Relaxed structures: Pm-3m HoRh(110) on P3221 SiO2(01-11)

4 cells of HoRh(110) on 2 of SiO2(01-11), with [1-10] along [2-1-10]; the film is strained by +2.1% and +1.4% in the plane and −1.7% along its normal. The learned potential PET-MAD placed the film on the substrate, for up to three pairs of terminations. DFT then relaxed up to 6 Å on each side of the interface, with the rest of the substrate held and the rest of the film rigid, and the same atoms of each slab alone.

The interface (20 Ho, 72 O, 20 Rh and 36 Si atoms), relaxed in r2SCAN+rVV10:
148
Lattice="4.874 0 0 0 13.6808 0 0 0 43.2" pbc="T T F"
O 3.545 5.478 6.548
O 1.108 12.318 6.548
O 1.809 3.472 7.347
O 4.245 10.313 7.347
Si 2.731 4.816 7.662
Si 0.294 11.656 7.662
O 4.761 1.616 7.812
O 2.324 8.456 7.812
Si 1.31 2.265 8.232
Si 3.747 9.106 8.232
O 2.303 0.99 8.361
O 4.74 7.83 8.361
Si 3.807 0.562 8.517
O 1.646 5.864 8.451
Si 1.37 7.403 8.517
O 4.083 12.705 8.451
O 3.58 4.306 9.02
O 1.143 11.146 9.02
O 1.1 2.708 9.793
O 3.537 9.549 9.793
O 4.152 0.84 10.463
O 1.715 7.68 10.463
Si 3.594 4.703 10.551
Si 1.157 11.543 10.551
O 4.586 5.973 10.835
O 2.149 12.813 10.835
Si 0.173 2.236 10.985
Si 2.61 9.077 10.985
O 2.179 5.136 11.186
O 4.616 11.976 11.186
O 4.017 3.386 11.414
Si 1.16 6.329 11.405
O 1.58 10.226 11.414
Si 3.597 13.17 11.405
O 1.107 1.922 12.241
O 3.544 8.762 12.241
O 1.107 6.646 12.981
O 3.544 13.487 12.981
Si 1.132 2.183 13.836
Si 3.569 9.024 13.836
O 4.112 5.115 13.985
O 1.675 11.955 13.985
O 2.092 3.444 14.157
O 4.529 10.285 14.157
Si 0.173 6.402 14.272
Si 2.61 13.242 14.272
O 4.529 2.519 14.387
O 2.092 9.36 14.387
O 1.675 0.849 14.559
O 4.112 7.689 14.559
Si 3.569 3.78 14.707
Si 1.132 10.621 14.707
O 1.107 6.158 15.562
O 3.544 12.998 15.562
O 3.544 4.042 16.303
O 1.107 10.882 16.303
Si 1.132 6.419 17.158
Si 3.569 13.259 17.158
O 1.675 2.51 17.306
O 4.112 9.351 17.306
O 4.529 0.84 17.478
O 2.092 7.68 17.478
Si 2.61 3.797 17.593
Si 0.173 10.638 17.593
O 4.529 6.755 17.708
O 2.092 13.595 17.708
O 1.675 5.085 17.88
O 4.112 11.925 17.88
Si 1.132 1.176 18.029
Si 3.569 8.016 18.029
O 3.544 3.553 18.884
O 1.107 10.393 18.884
O 1.107 1.437 19.624
O 3.544 8.277 19.624
Si 3.584 3.841 20.485
Si 1.2 10.715 20.466
O 1.602 6.784 20.611
O 4.532 5.114 20.777
O 2.189 11.972 20.755
Si 2.571 8.043 20.888
Si 0.315 1.282 21.018
O 4.611 11.039 21.04
O 4.261 13.638 21.003
O 2.114 4.203 21.061
O 4.205 2.547 21.218
O 1.739 9.389 21.202
Si 1.114 5.445 21.38
Si 3.623 12.237 21.466
O 1.505 1.2 22.132
O 3.436 7.717 22.197
O 1.038 5.709 22.978
O 3.457 12.189 23.072
Si 1.383 1.339 23.741
Si 3.527 8.102 23.75
O 4.586 9.32 23.85
O 4.686 1.596 23.953
O 4.231 4.146 24.273
Si 0.205 5.513 24.365
Si 2.62 12.226 24.436
O 2.329 2.431 24.497
O 4.02 6.761 24.531
O 2.103 8.379 24.512
O 1.721 13.595 24.466
O 1.69 10.909 24.655
Si 3.981 2.662 24.992
Si 0.856 9.479 25.033
O 1.2 5.567 25.651
O 3.46 12.389 25.808
Ho 2.392 7.284 26.706
Ho 2.32 0.474 26.904
Ho 2.072 3.921 26.969
Ho 2.528 10.764 27.115
Rh 4.567 2.318 27.193
Rh 0.085 9.126 27.186
Rh 4.415 5.565 27.389
Rh 0.242 12.446 27.377
Ho 4.745 0.47 29.416
Rh 2.235 2.179 29.391
Rh 2.287 5.606 29.381
Ho 4.808 7.304 29.38
Rh 2.429 8.988 29.402
Rh 2.36 12.476 29.421
Ho 4.676 3.903 29.468
Ho 4.853 10.743 29.48
Ho 2.331 0.474 31.749
Rh 4.768 2.184 31.749
Ho 2.331 3.894 31.749
Rh 4.768 5.604 31.749
Ho 2.331 7.315 31.749
Rh 4.768 9.025 31.749
Ho 2.331 10.735 31.749
Rh 4.768 12.445 31.749
Ho 4.769 0.474 34.126
Ho 4.769 3.894 34.126
Ho 4.769 7.315 34.126
Ho 4.769 10.735 34.126
Rh 2.33 2.183 34.209
Rh 2.33 5.604 34.209
Rh 2.33 9.024 34.209
Rh 2.33 12.444 34.209
Rh 4.767 2.184 36.315
Rh 4.767 5.604 36.315
Rh 4.767 9.024 36.315
Rh 4.767 12.444 36.315
Ho 2.333 0.474 36.557
Ho 2.333 3.894 36.557
Ho 2.333 7.315 36.557
Ho 2.333 10.735 36.557

The strained slab of Pm-3m HoRh(110) alone (20 Ho and 20 Rh atoms), relaxed in r2SCAN+rVV10:
40
Lattice="4.874 0 0 0 13.6808 0 0 0 23.04" pbc="T T F"
Ho 2.341 0.479 6.808
Ho 2.341 3.899 6.808
Ho 2.341 7.319 6.808
Ho 2.341 10.739 6.808
Rh 4.777 2.188 7.041
Rh 4.777 5.609 7.041
Rh 4.777 9.029 7.041
Rh 4.777 12.449 7.041
Rh 2.341 2.188 9.135
Rh 2.341 5.608 9.135
Rh 2.341 9.029 9.135
Rh 2.341 12.449 9.135
Ho 4.778 0.478 9.181
Ho 4.778 3.898 9.181
Ho 4.778 7.318 9.181
Ho 4.778 10.739 9.181
Ho 2.341 0.478 11.517
Rh 4.778 2.188 11.517
Ho 2.341 3.899 11.517
Rh 4.778 5.609 11.517
Ho 2.341 7.319 11.517
Rh 4.778 9.029 11.517
Ho 2.341 10.739 11.517
Rh 4.778 12.449 11.517
Ho 4.779 0.478 13.895
Ho 4.779 3.899 13.895
Ho 4.779 7.319 13.895
Ho 4.779 10.739 13.895
Rh 2.34 2.188 13.977
Rh 2.34 5.608 13.977
Rh 2.34 9.028 13.977
Rh 2.34 12.448 13.977
Rh 4.777 2.188 16.083
Rh 4.777 5.608 16.083
Rh 4.777 9.028 16.083
Rh 4.777 12.449 16.083
Ho 2.343 0.478 16.325
Ho 2.343 3.899 16.325
Ho 2.343 7.319 16.325
Ho 2.343 10.739 16.325
